Relaxed structures from a DFT study of an N vacancy near the interface of SiO2 on GaN(1-100)

They can include metastable forms and reference structures, such as a clean host or a free molecule. Learned potentials proposed many of the starting structures, and made any amorphous part.

A periodic cell (Ga160H8N159O140Si70, charge -1), relaxed in HSE06:
537
Lattice="12.7344 10.3688 0 -12.7344 10.3688 0 -0.7418 0.9081 25.2844" pbc="T T T"
N -1.849 4.686 0.432
N -1.854 15.049 0.413
Ga -1.857 2.707 0.585
Ga 1.373 8.018 0.621
N 10.805 9.862 0.613
N -11.284 10.023 0.629
N 1.441 10.017 0.613
Ga -1.846 13.076 0.601
N 4.563 15.2 0.639
Ga -1.821 18.282 0.645
Ga 1.381 18.405 0.615
N -5.032 4.599 0.705
N 1.395 4.724 0.71
N 4.561 4.822 0.661
Ga -1.808 7.904 0.679
Ga -5.013 8.011 0.716
Ga 7.721 8 0.699
N -1.897 9.864 0.659
Ga 1.393 13.145 0.697
N -5.032 14.965 0.713
N 1.394 15.095 0.675
Ga 1.392 2.773 0.78
Ga 4.536 8.041 0.807
Ga -8.208 8.061 0.834
N 4.603 9.999 0.83
Ga 4.576 13.239 0.807
N -8.151 10.017 0.884
N -5.059 9.98 0.932
N 7.67 9.97 0.893
Ga 7.71 13.05 0.934
Ga -8.202 13.24 0.935
Ga -5.024 13.054 0.966
N -0.278 2.139 1.535
Ga -0.249 5.356 1.531
Ga -0.231 10.591 1.508
Ga 12.471 10.563 1.473
Ga -0.262 15.761 1.462
Ga -3.403 5.346 1.553
Ga 2.962 5.479 1.62
N -3.408 7.296 1.637
N -0.196 7.329 1.613
N -0.237 12.541 1.58
Ga -3.406 15.714 1.551
Ga 2.956 15.845 1.607
N -3.407 17.659 1.626
N -0.202 17.698 1.561
Ga -6.574 5.42 1.661
Ga 6.159 5.414 1.671
N -6.592 7.363 1.699
N 2.908 7.425 1.677
N 6.145 7.359 1.693
Ga -3.401 10.561 1.739
Ga 2.97 10.632 1.7
Ga 9.322 10.56 1.713
N -3.342 12.506 1.734
N 9.373 12.504 1.714
N 2.969 12.584 1.69
N 2.9 17.786 1.692
Ga 6.129 10.627 1.834
Ga -9.792 10.68 1.764
N 6.093 12.567 1.833
Ga -6.609 10.631 1.872
N -9.812 12.629 1.881
N -6.628 12.566 1.872
N -0.236 15.136 3.349
N -0.335 20.21 3.3
N -0.185 4.649 3.396
N -3.383 4.759 3.421
Ga -0.207 7.989 3.437
N -0.216 9.957 3.382
Ga -0.227 13.176 3.42
N -3.39 15.123 3.421
N 2.966 15.165 3.439
Ga -0.243 18.306 3.403
Ga -0.162 2.547 3.458
Ga -3.377 2.805 3.508
N 3.003 4.878 3.45
Ga -3.384 7.943 3.478
Ga -6.59 7.992 3.537
Ga 2.937 8.01 3.511
Ga 6.154 7.996 3.528
Ga 9.337 7.951 3.464
Ga -9.833 8.05 3.52
N -3.389 9.907 3.539
N 9.305 9.903 3.512
N 2.958 9.973 3.507
Ga -3.359 13.173 3.529
Ga 2.96 13.211 3.507
N -6.572 15.166 3.511
N 6.147 15.166 3.499
N -6.604 9.935 3.636
N 6.133 9.945 3.607
N -9.837 10.009 3.552
Ga -6.566 13.215 3.64
Ga 6.136 13.216 3.607
Ga 2.911 2.921 3.795
Ga -1.754 5.355 4.345
Ga -11.568 10.733 4.261
Ga 1.346 15.784 4.34
N -1.834 2.136 4.409
Ga -4.962 5.41 4.391
Ga 1.367 5.415 4.362
Ga 4.564 5.456 4.423
N -1.774 7.327 4.391
N -8.219 7.389 4.425
N -4.98 7.354 4.427
N 1.349 7.381 4.421
N 4.544 7.401 4.441
N 7.754 7.356 4.427
Ga 10.922 10.549 4.362
Ga -1.778 10.578 4.387
Ga 1.346 10.603 4.378
Ga 7.752 10.592 4.448
N -1.769 12.535 4.419
N 1.352 12.561 4.383
N 7.755 12.55 4.442
Ga -4.962 15.782 4.4
Ga -1.798 15.76 4.352
Ga 4.538 15.813 4.401
N -1.807 17.697 4.397
N 1.329 17.726 4.405
Ga -8.225 10.62 4.477
Ga -4.974 10.582 4.465
Ga 4.531 10.61 4.46
N -4.936 12.541 4.467
N -8.126 12.556 4.51
N 4.528 12.566 4.46
Ga 1.585 2.912 6.053
N -11.369 10.01 6.147
Ga -1.75 2.816 6.212
N -4.968 4.778 6.232
N -1.788 4.775 6.208
N 1.38 4.874 6.238
Ga -1.777 7.991 6.229
N -1.782 9.95 6.227
N 1.371 9.968 6.221
N 10.955 9.953 6.216
Ga -1.785 13.186 6.243
Ga 1.366 13.195 6.219
N -4.96 15.148 6.243
N -1.791 15.14 6.208
N 1.365 15.149 6.191
N 4.558 15.164 6.239
Ga -1.776 18.371 6.227
Ga 1.362 18.419 6.216
N 4.578 4.801 6.261
Ga -8.194 8.019 6.266
Ga -4.977 8.001 6.261
Ga 1.374 8.005 6.258
Ga 4.556 8.027 6.276
Ga 7.764 8.008 6.258
N -8.185 9.961 6.288
N -4.972 9.951 6.288
N 4.551 9.976 6.28
N 7.761 9.96 6.274
Ga -8.14 13.206 6.309
Ga -4.948 13.192 6.284
Ga 4.556 13.209 6.272
Ga 7.783 13.193 6.262
N -0.104 2.23 7.05
Ga -3.368 5.411 7.144
Ga -12.914 10.643 7.105
Ga -9.797 10.622 7.139
Ga 9.375 10.604 7.143
N 2.955 12.563 7.148
Ga -0.209 15.797 7.14
Ga 2.947 15.808 7.129
Ga 6.168 15.792 7.145
Ga -0.209 5.432 7.153
Ga 2.974 5.454 7.159
N -6.59 7.372 7.167
N -3.368 7.365 7.157
N -0.204 7.389 7.213
N 2.967 7.406 7.216
N 6.158 7.38 7.176
Ga -6.583 10.605 7.166
Ga -3.367 10.595 7.161
Ga -0.204 10.593 7.159
Ga 2.95 10.607 7.165
Ga 6.158 10.61 7.16
N -9.716 12.56 7.204
N -6.532 12.56 7.196
N -3.361 12.552 7.196
N -0.207 12.55 7.161
N 6.172 12.567 7.161
N 9.382 12.559 7.171
Ga -6.555 15.797 7.163
Ga -3.368 15.786 7.157
N -3.365 17.737 7.158
N -0.192 17.749 7.19
N 2.937 17.76 7.188
Ga -0.174 2.841 8.904
N -3.374 4.784 8.993
N -0.21 4.797 8.994
N 2.972 4.804 8.991
Ga -6.589 8.015 9.001
Ga -3.358 8.011 8.983
Ga 6.152 8.019 9.008
N -9.777 9.971 8.977
N -6.583 9.964 8.99
N -3.375 9.968 8.995
N -0.199 9.967 8.998
N 2.962 9.977 8.999
N 6.152 9.969 8.984
N 9.361 9.973 8.98
Ga -9.751 13.211 8.986
Ga -6.551 13.209 9.011
Ga -3.38 13.201 9.028
Ga -0.216 13.204 8.979
Ga 2.967 13.208 8.964
Ga 6.177 13.211 8.985
Ga 9.363 13.203 9
N -6.55 15.165 9.007
N -3.372 15.152 9.003
N -0.214 15.162 8.986
N 2.958 15.167 8.965
N 6.175 15.163 8.988
Ga -3.356 18.387 8.981
Ga -0.174 18.4 9.032
Ga 2.955 18.399 9.041
N -0.193 20.35 8.953
Ga -0.177 8.019 9.058
Ga 2.965 8.033 9.065
N -1.763 2.208 9.894
N 1.38 2.185 9.855
Ga -4.958 5.406 9.925
Ga -1.795 5.41 9.942
Ga 4.571 5.445 9.886
Ga 1.379 5.459 9.906
N -4.967 7.359 9.857
N 7.775 7.361 9.862
Ga -11.35 10.59 9.914
Ga -8.184 10.597 9.897
Ga -4.991 10.623 9.874
Ga -1.783 10.609 9.91
Ga 1.384 10.585 9.937
Ga 4.559 10.598 9.905
Ga 7.749 10.627 9.862
Ga 10.964 10.617 9.878
N -8.146 12.557 9.89
N -1.789 12.569 9.946
N 1.377 12.551 9.861
N 4.575 12.559 9.861
N 7.756 12.583 9.938
Ga -4.954 15.777 9.941
Ga -1.793 15.786 9.944
Ga 1.374 15.829 9.899
Ga 4.562 15.811 9.864
N -1.769 17.741 9.94
N -8.186 7.392 9.971
N -1.777 7.366 9.953
N 4.56 7.397 9.987
N -4.976 12.58 9.968
N 1.406 7.405 10.084
N 1.4 17.773 10.068
Ga 1.38 2.877 11.625
Ga -4.957 8.035 11.639
Ga 7.781 8.04 11.641
Ga 1.384 13.244 11.634
Ga -1.773 2.85 11.735
N 1.368 4.84 11.719
N 4.572 4.808 11.691
N -11.345 9.937 11.741
N -8.2 9.961 11.72
N -5.007 9.98 11.674
N -1.78 9.954 11.726
N 4.541 9.965 11.727
N 7.729 9.984 11.663
N 10.96 9.96 11.7
Ga -8.17 13.219 11.676
Ga 4.562 13.219 11.657
N 1.368 15.207 11.71
N 4.567 15.175 11.668
N -4.941 4.779 11.788
N -1.823 4.798 11.797
Ga -8.157 8.028 11.832
Ga -1.773 8.005 11.77
Ga 4.585 8.03 11.846
N 1.391 9.936 11.763
Ga -5.01 13.204 11.824
Ga -1.784 13.22 11.777
Ga 7.727 13.206 11.796
N -4.937 15.148 11.806
N -1.818 15.17 11.8
Ga -1.767 18.382 11.757
Ga 1.415 8.016 12.012
Ga 1.414 18.388 11.995
N -9.783 12.603 12.514
N 2.959 12.601 12.512
N -0.158 2.151 12.599
N -6.482 7.335 12.6
N 6.261 7.338 12.61
N -3.411 7.421 12.645
Ga -3.404 10.583 12.59
Ga 9.339 10.588 12.567
N -3.384 12.517 12.647
N -0.154 12.52 12.614
N 9.357 12.52 12.607
Ga 6.153 15.748 12.637
Ga 2.991 15.783 12.642
N -3.402 17.799 12.64
Ga -0.209 5.37 12.743
Ga 2.99 5.415 12.657
Ga -6.598 10.546 12.658
Ga -0.197 10.548 12.691
Ga -9.773 10.62 12.703
Ga 2.969 10.62 12.713
Ga 6.146 10.552 12.656
N -6.634 12.509 12.734
N 6.104 12.515 12.713
Ga -6.578 15.748 12.66
Ga -0.204 15.744 12.742
Ga -0.195 20.92 12.671
Ga -3.387 5.438 12.804
Ga -3.379 15.817 12.806
N -0.238 7.325 12.907
N -0.236 17.698 12.897
N 3.112 7.375 13.107
N 3.105 17.739 13.093
H -3.349 12.785 13.63
H 9.4 12.794 13.588
O 2.897 14.819 14.143
Si 0.035 2.762 14.229
O -0.193 4.34 14.244
O 2.879 4.449 14.155
Si -6.36 7.966 14.244
Si 6.385 7.976 14.249
Si -3.516 8.179 14.247
O -6.638 9.535 14.179
O 6.107 9.545 14.18
O -3.568 9.772 14.185
O 9.175 9.785 14.167
H -9.856 10.284 14.184
H 2.895 10.291 14.197
Si 0.052 13.139 14.24
Si -9.846 13.233 14.154
Si 2.906 13.236 14.152
O -0.17 14.717 14.244
O -6.744 14.774 14.187
O 5.994 14.783 14.168
Si -3.506 18.562 14.241
O -0.222 19.991 14.248
O -0.23 9.617 14.266
Si -6.983 13.206 14.334
Si 5.767 13.214 14.315
Si -0.586 8.079 14.509
Si -0.579 18.456 14.498
O -3.293 5.043 14.589
O -3.247 15.421 14.586
O 1.503 2.302 14.772
O -8.47 12.725 14.813
O 1.522 12.678 14.778
O 4.285 12.727 14.807
O -7.523 7.08 14.934
O 5.224 7.091 14.944
Si 3.646 7.492 14.881
O -4.905 7.604 14.881
O 7.843 7.617 14.882
O -2.129 7.753 14.932
Si 3.635 17.851 14.868
O -2.122 18.139 14.929
O -1.083 1.926 15.039
O -1.067 12.313 15.058
O 6.679 12.543 15.43
O -6.091 12.52 15.457
O -9.048 8.913 15.669
O 3.7 8.922 15.685
O 0.163 17.769 15.75
O 2.861 6.46 15.838
O 0.159 7.397 15.76
O 2.849 16.82 15.827
Si -3.385 4.718 16.158
Si -3.363 15.093 16.152
O -4.847 4.161 16.535
O -4.822 14.505 16.476
Si -1.377 2.296 16.578
O -2.372 3.531 16.573
Si -1.355 12.683 16.599
O -2.331 13.935 16.602
Si -5.462 13.087 16.823
Si 7.256 13.093 16.828
O -4.485 11.866 17.141
O 8.233 11.874 17.154
O 0.014 2.725 17.259
O -3.102 5.87 17.254
Si -8.843 9.159 17.274
Si 3.901 9.168 17.29
O 0.043 13.092 17.279
O -3.141 16.254 17.25
Si 0.098 7.595 17.377
O -1.957 11.419 17.398
O 10.763 11.403 17.386
Si 0.09 17.958 17.369
Si 2.79 6.424 17.467
Si 2.78 16.784 17.455
O 0.401 9.169 17.589
O -9.949 10.287 17.636
O 0.39 19.53 17.59
O 2.795 10.295 17.653
O 1.25 6.595 17.923
O -9.108 7.704 17.949
O 1.241 16.957 17.915
O 3.635 7.713 17.963
O -7.458 9.63 17.991
O 5.282 9.637 18.017
O 3.424 5.108 18.148
O 6.269 13.329 18.066
O -6.409 13.372 18.082
O 3.403 15.463 18.137
O -1.248 7.295 18.195
Si -3.368 11.456 18.186
Si 9.36 11.467 18.189
O -1.257 17.649 18.181
Si -11.295 9.986 18.481
Si 1.445 9.989 18.492
Si -2.612 6.548 18.628
Si -2.628 16.92 18.622
Si 0.437 2.508 18.799
O -3.697 10.029 18.781
O 9.02 10.049 18.798
Si 0.437 12.874 18.827
O 1.661 3.459 19.083
O -3.799 7.522 19.122
O -11.918 11.338 19.054
O 0.827 11.337 19.078
O 1.64 13.842 19.147
O -3.8 17.905 19.124
Si 3.108 4.04 19.332
O -3.316 12.604 19.325
O 9.437 12.628 19.313
Si 3.094 14.422 19.348
O -8.566 13.206 19.381
O 4.147 13.214 19.415
Si 5.729 12.949 19.529
Si -6.985 12.951 19.519
Si -7.107 9.868 19.582
Si 5.622 9.863 19.613
O 1.848 9.002 19.679
O 1.851 19.379 19.674
O -0.763 2.949 19.763
Si -4.183 8.912 19.822
Si 8.553 8.922 19.834
O -6.68 11.405 19.805
O -0.785 13.3 19.768
O -2.299 5.629 19.947
O 6.021 11.406 19.851
O -2.32 15.987 19.933
O -5.797 9 20.023
O 6.94 9.007 20.05
Si -2.123 2.409 20.42
Si -2.143 12.761 20.431
O -8.422 9.609 20.51
O 4.309 9.568 20.534
O 6.399 13.806 20.734
O 3.106 4.695 20.797
Si -9.811 8.819 20.847
O -6.343 13.785 20.753
O 3.112 15.112 20.796
O 3.315 7.244 20.947
Si 2.913 8.782 20.853
O 10.898 11.292 20.944
O -1.849 11.283 20.97
O 3.348 17.658 20.958
O -4.565 5.337 21.164
O 5.463 5.808 21.237
O -3.32 9.106 21.194
O 9.435 9.108 21.192
O -4.584 15.703 21.157
O 5.482 16.198 21.234
Si -2.965 5.093 21.334
Si -2.984 15.454 21.322
O -2.631 3.512 21.474
Si 3.866 5.883 21.546
O -2.655 13.873 21.474
Si 3.887 16.288 21.543
Si -6.051 15.155 21.555
Si 6.696 15.167 21.55
O -0.693 8.985 21.784
Si -2.037 9.91 21.797
O -0.665 19.39 21.776
Si -2.019 20.295 21.781
O -10.676 9.216 22.138
O 2.04 9.164 22.145
O -2.39 5.761 22.725
O -2.403 16.124 22.708
Si 0.564 9.288 22.801
Si 0.583 19.7 22.801
O 3.47 5.767 23.12
O 0.284 10.869 23.131
O 3.484 16.172 23.116
O -12.435 10.908 23.151
O -6.035 15.033 23.173
O 6.707 15.051 23.171
O -2.249 10.408 23.309
O 10.496 10.431 23.287
O 8.166 11.027 23.802
O -4.555 11.032 23.857
O -7.345 11.094 23.939
O 5.39 11.058 23.885
O 2.599 11.246 23.858
O -10.115 11.251 23.881
O -4.464 6.599 23.965
O -4.479 16.952 23.956
Si -2.858 6.454 24.128
O -7.109 6.813 24.141
O 5.611 6.785 24.145
Si -2.874 16.816 24.107
O 0.559 18.822 24.149
O 0.54 8.428 24.16
O -2.714 2.587 24.348
Si -5.838 5.852 24.265
Si -3.016 11.379 24.305
Si 9.696 11.391 24.269
Si 1.069 11.643 24.28
Si -11.639 11.662 24.31
Si -5.848 16.2 24.269
O 0.836 2.859 24.446
Si 4.022 6.585 24.392
O -2.299 7.912 24.389
O -2.663 12.94 24.378
O 0.764 13.204 24.378
Si 4.035 16.993 24.385
O -2.314 18.275 24.361
O -9.258 8.101 24.545
O 3.466 8.067 24.533
H -5.714 8.73 24.485
H 7.02 8.705 24.47
Si 6.824 11.522 24.538
Si 4.001 11.66 24.509
O 4.04 13.252 24.549
Si -5.901 11.537 24.58
Si -8.739 11.681 24.57
O -5.803 13.108 24.684
O 6.902 13.094 24.656
O -8.73 13.271 24.66
H 0.67 5.944 25.022
H 0.686 16.336 24.994
